Relaxed structures from a DFT study of the fcc Ir(111) / 4 atomic planes of rock-salt ZrN(001) / fcc Ir(111) junction

They can include metastable forms and reference structures, such as a clean host or a free molecule. Learned potentials proposed many of the starting structures, and made any amorphous part.

The stack (Ir50N12Zr12), relaxed in r2SCAN under constraints:
74
Lattice="4.6681 0 0 -2.334 6.8244 0 0 0 44" pbc="T T F"
Ir 3.137 0 6.5
Ir 0.803 1.365 6.5
Ir 3.137 2.73 6.5
Ir 0.803 4.095 6.5
Ir -1.531 5.46 6.5
Ir 1.576 0 8.723
Ir 3.91 1.365 8.723
Ir 1.576 2.73 8.723
Ir -0.758 4.095 8.723
Ir 1.576 5.46 8.723
Ir 0.015 0 10.922
Ir 2.348 1.363 10.931
Ir 0.014 2.734 10.93
Ir 2.349 4.096 10.92
Ir 0.015 5.46 10.917
Ir 0.776 1.363 13.142
Ir 3.115 2.733 13.142
Ir 0.795 4.096 13.15
Ir -1.539 5.461 13.135
Ir 0.794 6.823 13.152
Ir 3.902 1.39 15.396
Ir 1.565 2.705 15.383
Ir -0.781 4.127 15.373
Ir 1.557 5.445 15.395
Ir -0.782 6.808 15.371
Zr 0.444 1.02 17.788
Zr 2.751 3.286 17.778
Zr 0.335 5.563 17.795
N 2.718 1.016 18.367
N 0.394 3.292 18.365
N 2.745 5.563 18.37
Zr 2.744 1.016 20.414
Zr 0.399 3.289 20.414
Zr 2.72 5.564 20.414
N 0.391 1.015 20.543
N 2.733 3.289 20.549
N 0.404 5.565 20.544
N 2.725 1.014 22.843
N 0.399 3.29 22.84
N 2.738 5.564 22.841
Zr 0.411 1.014 22.972
Zr 2.727 3.291 22.972
Zr 0.389 5.563 22.972
N 0.384 1.015 25.016
N 2.739 3.289 25.02
N 0.409 5.564 25.02
Zr 2.797 1.015 25.589
Zr 0.362 3.294 25.603
Zr 2.701 5.56 25.605
Ir 1.573 0.987 27.989
Ir -0.757 2.332 28.014
Ir 1.563 3.746 27.996
Ir -0.771 5.059 27.998
Ir 1.577 6.477 28.014
Ir 2.334 2.354 30.235
Ir 0.017 3.718 30.244
Ir 2.35 5.088 30.245
Ir 0 6.451 30.235
Ir 0 0.99 30.251
Ir 3.114 0.99 32.469
Ir 0.78 2.354 32.465
Ir 3.116 3.717 32.456
Ir 0.781 5.088 32.456
Ir -1.554 6.45 32.465
Ir 1.553 0.991 34.664
Ir -0.781 2.356 34.664
Ir 1.553 3.721 34.664
Ir -0.781 5.086 34.664
Ir 1.553 6.451 34.664
Ir -0.008 0.991 36.887
Ir 2.326 2.356 36.887
Ir -0.008 3.721 36.887
Ir 2.326 5.086 36.887
Ir -0.008 6.451 36.887

The stack (Ir50N12Zr12), relaxed in r2SCAN under constraints:
74
Lattice="4.6681 0 0 -2.334 6.8244 0 0 0 44" pbc="T T F"
Ir 3.137 0 6.5
Ir 0.803 1.365 6.5
Ir 3.137 2.73 6.5
Ir 0.803 4.095 6.5
Ir -1.531 5.46 6.5
Ir 1.576 0 8.723
Ir 3.91 1.365 8.723
Ir 1.576 2.73 8.723
Ir -0.758 4.095 8.723
Ir 1.576 5.46 8.723
Ir 0.012 0 10.916
Ir 2.346 1.366 10.917
Ir 0.015 2.732 10.926
Ir 2.352 4.096 10.92
Ir 0.015 5.459 10.926
Ir 0.774 1.366 13.134
Ir 3.122 2.73 13.147
Ir 0.808 4.094 13.144
Ir -1.547 5.459 13.147
Ir 0.774 6.822 13.132
Ir 0.015 0.042 15.388
Ir 2.35 1.32 15.387
Ir 0.017 2.739 15.387
Ir 2.339 4.092 15.43
Ir 0.018 5.452 15.385
Zr 3.518 1.842 17.779
Zr 1.095 4.116 17.805
Zr -1.144 6.391 17.78
N 1.153 1.837 18.372
N -1.155 4.117 18.377
N 1.151 6.396 18.372
Zr 1.161 1.84 20.42
Zr -1.194 4.116 20.422
Zr 1.162 6.393 20.42
N 1.165 4.116 20.546
N 3.486 1.842 20.557
N -1.182 6.391 20.557
N 1.152 1.842 22.845
N 1.152 6.391 22.844
N -1.169 4.117 22.852
Zr 3.496 1.84 22.98
Zr 1.14 4.117 22.978
Zr -1.172 6.393 22.98
N 3.485 1.839 25.027
N 1.179 4.117 25.023
N -1.182 6.395 25.027
Zr 1.19 1.841 25.613
Zr -1.243 4.117 25.593
Zr 1.185 6.392 25.615
Ir 2.338 0.086 28.012
Ir 0.003 1.363 28.01
Ir 2.337 2.779 28.019
Ir -0.009 4.139 27.982
Ir 2.336 5.492 28.019
Ir 0.771 2.77 30.244
Ir 3.122 4.136 30.249
Ir 0.771 5.503 30.245
Ir 0.765 0.041 30.252
Ir 3.099 1.408 30.253
Ir 3.879 0.042 32.475
Ir 1.545 1.407 32.475
Ir -0.788 2.769 32.467
Ir 1.548 4.136 32.461
Ir -0.788 5.504 32.467
Ir 2.318 0.043 34.671
Ir -0.016 1.408 34.671
Ir 2.318 2.773 34.671
Ir -0.016 4.137 34.671
Ir 2.318 5.502 34.671
Ir 0.757 0.043 36.894
Ir 3.091 1.408 36.894
Ir 0.757 2.773 36.894
Ir 3.091 4.137 36.894
Ir 0.757 5.502 36.894

The stack (Ir50N12Zr12), relaxed in r2SCAN under constraints:
74
Lattice="4.6681 0 0 -2.334 6.8244 0 0 0 44" pbc="T T F"
Ir 3.137 0 6.5
Ir 0.803 1.365 6.5
Ir 3.137 2.73 6.5
Ir 0.803 4.095 6.5
Ir -1.531 5.46 6.5
Ir 1.576 0 8.723
Ir 3.91 1.365 8.723
Ir 1.576 2.73 8.723
Ir -0.758 4.095 8.723
Ir 1.576 5.46 8.723
Ir 0.011 0.001 10.915
Ir 2.347 1.367 10.922
Ir 0.017 2.73 10.923
Ir 2.351 4.097 10.922
Ir 0.014 5.46 10.922
Ir 3.109 0 13.126
Ir 0.777 1.364 13.148
Ir 3.134 2.729 13.142
Ir 0.801 4.096 13.141
Ir -1.556 5.461 13.149
Ir 0.017 0.003 15.407
Ir 2.357 1.336 15.38
Ir 0.009 2.756 15.403
Ir 2.343 4.068 15.407
Ir 0.023 5.483 15.38
Zr 3.471 2.249 17.782
Zr 1.129 4.514 17.786
Zr -1.107 6.795 17.8
N 1.172 2.242 18.373
N -1.157 4.52 18.374
N 1.151 6.795 18.378
Zr 1.16 2.246 20.423
Zr -1.179 4.518 20.423
Zr 1.178 6.794 20.422
N 3.501 2.245 20.558
N 1.171 4.52 20.555
N -1.178 6.794 20.555
N 1.166 2.244 22.842
N -1.162 4.52 22.846
N 1.157 6.795 22.853
Zr 3.498 2.244 22.982
Zr 1.154 4.518 22.982
Zr -1.156 6.796 22.98
N 3.498 2.249 25.031
N 1.176 4.516 25.027
N -1.188 6.794 25.027
Zr 1.167 2.241 25.627
Zr -1.224 4.518 25.61
Zr 1.218 6.799 25.605
Ir 2.319 0.224 27.982
Ir -0.021 1.548 28.009
Ir 2.306 2.975 28.021
Ir -0.024 4.271 28.003
Ir 2.303 5.655 28.021
Ir 3.854 0.204 30.26
Ir 1.532 1.569 30.26
Ir -0.783 2.934 30.261
Ir 1.551 4.301 30.275
Ir -0.79 5.664 30.253
Ir 2.308 0.203 32.482
Ir -0.024 1.568 32.478
Ir 2.313 2.933 32.484
Ir -0.02 4.298 32.488
Ir 2.311 5.664 32.479
Ir 0.75 0.204 34.68
Ir 3.084 1.569 34.68
Ir 0.75 2.934 34.68
Ir 3.084 4.299 34.68
Ir 0.75 5.664 34.68
Ir 3.857 0.204 36.903
Ir 1.523 1.569 36.903
Ir -0.811 2.934 36.903
Ir 1.523 4.299 36.903
Ir -0.811 5.664 36.903

One of the parted halves (Ir25N12Zr12), relaxed in r2SCAN with the first 10 atoms held:
49
Lattice="4.6681 0 0 -2.334 6.8244 0 0 0 44" pbc="T T F"
Ir 3.137 0 6.5
Ir 0.803 1.365 6.5
Ir 3.137 2.73 6.5
Ir 0.803 4.095 6.5
Ir -1.531 5.46 6.5
Ir 1.576 0 8.723
Ir 3.91 1.365 8.723
Ir 1.576 2.73 8.723
Ir -0.758 4.095 8.723
Ir 1.576 5.46 8.723
Ir 0.015 -0.001 10.924
Ir 2.348 1.363 10.932
Ir 0.014 2.733 10.93
Ir 2.35 4.095 10.92
Ir 0.015 5.46 10.918
Ir 0.776 1.363 13.144
Ir 3.117 2.732 13.145
Ir 0.797 4.096 13.148
Ir -1.538 5.46 13.136
Ir 0.795 6.822 13.153
Ir 3.907 1.385 15.395
Ir 1.569 2.707 15.38
Ir -0.779 4.128 15.372
Ir 1.558 5.438 15.386
Ir -0.778 6.812 15.37
Zr 0.452 1.081 17.82
Zr 2.746 3.348 17.807
Zr 0.343 5.625 17.82
N 2.725 1.077 18.347
N 0.398 3.353 18.345
N 2.743 5.625 18.348
Zr 2.741 1.077 20.43
Zr 0.403 3.351 20.429
Zr 2.729 5.625 20.428
N 0.401 1.076 20.459
N 2.736 3.351 20.462
N 0.402 5.625 20.46
Zr 0.401 1.076 22.807
N 2.735 1.076 22.785
Zr 2.736 3.35 22.808
N 0.402 3.352 22.785
Zr 0.402 5.627 22.808
N 2.736 5.625 22.787
Zr 2.736 1.075 24.973
Zr 0.402 3.35 24.974
Zr 2.735 5.626 24.974
N 0.401 1.076 25.144
N 2.736 3.351 25.144
N 0.402 5.625 25.144

One of the parted halves (Ir25), relaxed in r2SCAN with the first 10 atoms held:
25
Lattice="4.6681 0 0 -2.334 6.8244 0 0 0 44" pbc="T T F"
Ir 1.553 0.991 34.664
Ir -0.781 2.356 34.664
Ir 1.553 3.721 34.664
Ir -0.781 5.086 34.664
Ir 1.553 6.451 34.664
Ir -0.008 0.991 36.887
Ir 2.326 2.356 36.887
Ir -0.008 3.721 36.887
Ir 2.326 5.086 36.887
Ir -0.008 6.451 36.887
Ir 1.572 0.999 28.057
Ir -0.763 2.363 28.056
Ir 1.572 3.728 28.057
Ir -0.763 5.093 28.056
Ir 1.572 6.458 28.056
Ir 0.011 0.996 30.232
Ir 2.345 2.361 30.233
Ir 0.011 3.726 30.231
Ir 2.345 5.09 30.232
Ir 0.011 6.455 30.232
Ir 3.117 0.994 32.452
Ir 0.783 2.359 32.452
Ir 3.117 3.724 32.453
Ir 0.783 5.089 32.452
Ir -1.552 6.453 32.453
